Relaxed surfaces of Au3Pd6H (Pmmn)

Miller indices refer to the conventional cell with roughly a = 8.5 Å, b = 8.6 Å, c = 4.0 Å. A slab's termination, or an adsorbate's site, needn't be the most stable one. Unless it was free, the lattice is the bulk crystal's, which may come from another functional.

A (031) slab (30 Au, 10 H and 60 Pd atoms), relaxed in r2SCAN:
100
Lattice="8.5465 0 0 0 14.709 0 0 0 24.4766" pbc="T T F"
H 6.41 8.099 6.847
H 2.137 2.001 6.909
Au 2.137 3.8 7.55
Au 6.41 6.171 7.541
Au 2.137 13.534 7.456
Pd 0.687 1.301 7.628
Pd 3.586 1.301 7.628
Au 6.41 1.284 7.577
Pd 0.726 6.221 7.63
Pd 3.547 6.221 7.63
Au 2.137 8.652 7.555
Pd 4.968 8.662 7.608
Pd 7.852 8.662 7.608
Pd 0.699 11.118 7.628
Pd 3.574 11.118 7.628
Au 6.41 11.114 7.588
Pd 4.983 13.563 7.644
Pd 7.836 13.563 7.644
Pd 4.997 3.776 7.661
Pd 7.823 3.776 7.661
H 2.137 13.446 9.528
Au 2.137 10.348 9.848
Pd 4.988 0.523 9.926
Pd 7.832 0.523 9.926
Au 2.137 0.602 9.937
Au 6.41 2.91 9.921
Pd 0.717 2.998 9.922
Pd 3.556 2.998 9.922
Au 2.137 5.426 9.911
Pd 4.919 5.473 9.913
Pd 7.901 5.473 9.913
Pd 0.717 7.907 9.912
Pd 3.556 7.907 9.912
Au 6.41 7.885 9.927
Pd 4.993 10.326 9.929
Pd 7.827 10.326 9.929
Pd 0.643 12.769 9.942
Pd 3.63 12.769 9.942
Au 6.41 12.766 9.925
H 6.41 4.837 10.407
H 2.137 10.166 11.748
Au 2.137 2.202 12.245
Pd 4.915 2.204 12.22
Pd 7.905 2.204 12.22
Pd 0.713 4.641 12.24
Pd 3.561 4.641 12.24
Au 2.137 7.09 12.159
Pd 4.986 7.078 12.237
Pd 7.834 7.078 12.237
Au 6.41 9.517 12.232
Pd 4.98 11.97 12.25
Pd 7.84 11.97 12.25
Au 6.41 14.361 12.22
Pd 0.706 14.458 12.227
Pd 3.567 14.458 12.227
Au 6.41 4.63 12.317
Pd 0.641 9.516 12.256
Pd 3.632 9.516 12.256
Au 2.137 12.068 12.257
H 6.41 1.554 12.728
H 2.137 6.883 14.07
Pd 0.72 1.394 14.548
Pd 3.553 1.394 14.548
Au 2.137 3.835 14.549
Au 6.41 11.118 14.539
Pd 4.916 13.66 14.534
Pd 7.904 13.66 14.534
Au 6.41 1.372 14.629
Pd 4.991 3.812 14.564
Pd 7.829 3.812 14.564
Pd 0.646 6.246 14.564
Pd 3.628 6.246 14.564
Au 6.41 6.294 14.566
Pd 4.99 8.721 14.554
Pd 7.83 8.721 14.554
Au 2.137 8.809 14.556
Pd 0.714 11.196 14.55
Pd 3.559 11.196 14.55
Au 2.137 13.663 14.551
H 6.41 12.983 14.948
Pd 4.973 0.601 16.848
Pd 7.847 0.601 16.848
Pd 4.999 5.498 16.847
Pd 7.82 5.498 16.847
Pd 0.724 7.944 16.816
Pd 3.55 7.944 16.816
Pd 4.961 10.419 16.848
Pd 7.859 10.419 16.848
Pd 0.71 12.865 16.833
Pd 3.563 12.865 16.833
Au 2.137 0.606 16.889
Pd 0.694 3.058 16.869
Pd 3.579 3.058 16.869
Au 6.41 3.067 16.922
Au 2.137 5.549 16.935
Au 6.41 7.919 16.927
Au 2.137 10.436 16.899
Au 6.41 12.894 17.02
H 2.137 3.621 17.629
H 6.41 9.719 17.568

A (301) slab (30 Au, 10 H and 60 Pd atoms), relaxed in r2SCAN with the first 39 atoms held:
100
Lattice="8.5645 0 0 0 14.6985 0 0 0 25.2421" pbc="T T F"
H 2.141 0.964 11.149
Pd 2.141 4.411 11.776
Pd 0.715 6.832 11.844
Pd 3.567 6.832 11.844
Au 2.141 9.285 11.843
Au 4.94 9.257 11.823
Au 7.907 9.257 11.823
Pd 0.715 11.735 11.84
Pd 3.567 11.735 11.84
Pd 6.423 11.815 11.815
Au 0.658 1.989 11.881
Au 3.625 1.989 11.881
Au 6.423 1.961 11.861
Pd 4.997 4.414 11.859
Pd 7.849 4.414 11.859
Pd 6.423 6.835 11.928
Pd 2.141 14.129 11.889
Pd 4.997 14.209 11.864
Pd 7.849 14.209 11.864
H 6.423 10.281 12.555
H 2.141 4.207 13.467
Pd 6.423 0.36 14.133
Pd 2.141 7.654 14.093
Au 4.94 12.5 14.141
Au 7.907 12.5 14.141
Pd 0.715 0.28 14.157
Pd 3.567 0.28 14.157
Pd 2.141 2.673 14.207
Pd 4.997 2.754 14.182
Pd 7.849 2.754 14.182
Au 0.658 5.232 14.199
Au 3.625 5.232 14.199
Au 6.423 5.204 14.179
Pd 4.997 7.657 14.177
Pd 7.849 7.657 14.177
Pd 0.715 10.075 14.162
Pd 3.567 10.075 14.162
Pd 6.423 10.078 14.246
Au 2.141 12.528 14.161
H 6.423 3.764 6.451
Pd 2.141 12.622 7.079
Au 2.141 2.79 7.178
Au 4.966 2.765 7.178
Au 7.88 2.765 7.178
Pd 6.423 5.27 7.229
Au 0.708 10.141 7.214
Au 3.574 10.141 7.214
Au 6.423 10.161 7.188
Pd 0.705 0.336 7.257
Pd 3.577 0.336 7.257
Pd 6.423 0.308 7.29
Pd 0.734 5.264 7.255
Pd 3.548 5.264 7.255
Pd 2.141 7.693 7.271
Pd 4.993 7.683 7.273
Pd 7.854 7.683 7.273
Pd 5.002 12.609 7.27
Pd 7.844 12.609 7.27
H 2.141 12.399 8.705
Pd 2.141 1.183 9.468
Pd 5.006 1.18 9.539
Pd 7.841 1.18 9.539
Pd 0.713 3.586 9.521
Pd 3.569 3.586 9.521
Au 4.948 6.003 9.535
Au 7.899 6.003 9.535
Au 2.141 6.055 9.544
Pd 0.718 8.495 9.531
Pd 3.564 8.495 9.531
Pd 6.423 8.587 9.485
Pd 4.996 10.964 9.545
Pd 7.851 10.964 9.545
Pd 6.423 3.593 9.563
Pd 2.141 10.906 9.563
Au 0.669 13.439 9.573
Au 3.613 13.439 9.573
Au 6.423 13.423 9.566
H 6.423 7.07 10.238
H 6.423 13.555 14.972
H 2.141 7.506 15.909
Pd 0.714 3.55 16.449
Pd 3.568 3.55 16.449
Au 2.141 1.096 16.5
Au 4.951 1.082 16.5
Au 7.896 1.082 16.5
Pd 6.423 3.588 16.479
Pd 2.141 5.91 16.503
Pd 5.011 5.993 16.471
Pd 7.836 5.993 16.471
Au 0.633 8.513 16.519
Au 3.649 8.513 16.519
Au 6.423 8.452 16.546
Pd 2.141 10.902 16.465
Pd 5.003 10.919 16.464
Pd 7.844 10.919 16.464
Pd 0.707 13.345 16.48
Pd 3.575 13.345 16.48
Pd 6.423 13.31 16.601
H 6.423 2.06 17.224
H 2.141 12.511 17.194

A (021) slab (24 Au, 8 H and 48 Pd atoms), relaxed in r2SCAN:
80
Lattice="8.5465 0 0 0 11.7007 0 0 0 25.4915" pbc="T T F"
H 6.41 9.037 7.038
Au 6.41 0.383 7.337
Pd 0.705 0.362 7.381
Pd 3.568 0.362 7.381
Au 2.137 9.716 7.689
Pd 4.976 9.732 7.724
Pd 7.844 9.732 7.724
Au 6.41 7.329 8.063
H 2.137 3.167 8.156
Pd 0.721 7.398 8.152
Pd 3.552 7.398 8.152
Au 2.137 5.053 8.486
Pd 4.986 5.054 8.61
Pd 7.834 5.054 8.61
Au 6.41 2.645 8.97
Pd 0.684 2.653 9.013
Pd 3.59 2.653 9.013
Au 2.137 0.267 9.665
Pd 4.985 0.273 9.701
Pd 7.835 0.273 9.701
Pd 0.712 9.58 10.119
Pd 3.561 9.58 10.119
Au 6.41 9.564 10.137
Au 2.137 7.153 10.538
Pd 4.924 7.187 10.526
Pd 7.896 7.187 10.526
Au 6.41 4.66 10.974
Pd 0.72 4.768 10.962
Pd 3.553 4.768 10.962
H 6.41 6.629 11.125
Pd 4.976 2.353 11.507
Pd 7.843 2.353 11.507
Au 2.137 2.452 11.513
H 2.137 0.528 11.598
Pd 0.632 11.635 12.126
Pd 3.642 11.635 12.126
Au 6.41 11.636 12.084
Au 2.137 9.237 12.464
Pd 4.987 9.24 12.536
Pd 7.833 9.24 12.536
Pd 0.713 6.85 12.955
Pd 3.56 6.85 12.955
Au 6.41 6.854 13.028
Au 2.137 4.454 13.407
Pd 4.905 4.456 13.365
Pd 7.915 4.456 13.365
H 6.41 3.861 13.894
Au 6.41 1.938 13.979
Pd 0.703 2.037 13.984
Pd 3.57 2.037 13.984
H 2.137 9.461 14.367
Pd 4.994 11.322 14.53
Pd 7.826 11.322 14.53
Au 2.137 11.431 14.518
Pd 0.651 8.904 14.966
Pd 3.623 8.904 14.966
Au 6.41 8.938 14.954
Au 2.137 6.527 15.355
Pd 4.985 6.511 15.373
Pd 7.835 6.511 15.373
Pd 0.712 4.117 15.79
Pd 3.562 4.117 15.79
Au 6.41 4.123 15.826
Au 2.137 1.745 16.521
Pd 4.957 1.737 16.479
Pd 7.863 1.737 16.479
Pd 0.713 11.037 16.882
Pd 3.561 11.037 16.882
Au 6.41 11.037 17.006
H 6.41 1.223 17.335
Pd 4.995 8.692 17.339
Pd 7.825 8.692 17.339
Au 2.137 8.762 17.429
Pd 0.702 6.359 17.768
Pd 3.571 6.359 17.768
Au 6.41 6.374 17.802
Pd 4.978 4.028 18.111
Pd 7.842 4.028 18.111
Au 2.137 4.007 18.154
H 2.137 7.053 18.454

A (201) slab (24 Au, 8 H and 48 Pd atoms), relaxed in r2SCAN:
80
Lattice="8.5645 0 0 0 11.6876 0 0 0 25.6281" pbc="T T F"
Pd 2.141 4.076 7.433
Pd 4.987 4.069 7.444
Pd 7.859 4.069 7.444
H 6.423 9.674 7.627
Au 0.712 6.409 7.763
Au 3.57 6.409 7.763
Au 6.423 6.411 7.765
Pd 2.141 8.807 8.069
Pd 4.986 8.758 8.208
Pd 7.86 8.758 8.208
Pd 0.72 11.081 8.674
Pd 3.562 11.081 8.674
Pd 6.423 11.114 8.662
Au 2.141 1.806 9.023
Au 4.928 1.762 9.004
Au 7.919 1.762 9.004
H 2.141 8.192 9.595
Pd 0.725 4.204 9.733
Pd 3.557 4.204 9.733
Pd 6.423 4.292 9.727
H 6.423 2.605 9.973
Pd 2.141 6.585 10.203
Pd 4.992 6.634 10.197
Pd 7.854 6.634 10.197
Au 6.423 9.065 10.637
Au 0.674 9.063 10.666
Au 3.608 9.063 10.666
Pd 2.141 11.486 11.002
Pd 5 11.468 11.066
Pd 7.846 11.468 11.066
Pd 0.717 2.136 11.56
Pd 3.566 2.136 11.56
Pd 6.423 2.122 11.635
Au 2.141 4.543 12.135
Au 4.943 4.506 12.111
Au 7.903 4.506 12.111
Pd 6.423 7.04 12.547
Pd 0.713 6.94 12.573
Pd 3.57 6.94 12.573
H 2.141 10.901 12.601
H 6.423 5.413 13.027
Pd 2.141 9.274 13.081
Pd 4.995 9.374 13.056
Pd 7.852 9.374 13.056
Au 0.661 0.12 13.517
Au 3.621 0.12 13.517
Au 6.423 0.084 13.493
Pd 2.141 2.504 13.994
Pd 4.999 2.49 14.069
Pd 7.848 2.49 14.069
Pd 0.718 4.846 14.562
Pd 3.564 4.846 14.562
Pd 6.423 4.828 14.626
Au 2.141 7.249 14.991
Au 4.957 7.25 14.962
Au 7.89 7.25 14.962
Pd 0.71 9.68 15.431
Pd 3.572 9.68 15.431
Pd 6.423 9.729 15.425
H 2.141 2.021 15.655
Pd 2.141 0.334 15.902
Pd 5.007 0.423 15.895
Pd 7.84 0.423 15.895
H 6.423 8.122 16.034
Au 6.423 2.821 16.605
Au 0.645 2.865 16.625
Au 3.637 2.865 16.625
Pd 2.141 5.2 16.967
Pd 5.003 5.233 16.954
Pd 7.844 5.233 16.954
Pd 0.704 7.556 17.42
Pd 3.578 7.556 17.42
Pd 6.423 7.507 17.559
Au 2.141 9.903 17.863
Au 4.994 9.905 17.865
Au 7.852 9.905 17.865
H 2.141 6.64 18.002
Pd 0.705 0.557 18.184
Pd 3.577 0.557 18.184
Pd 6.423 0.551 18.195
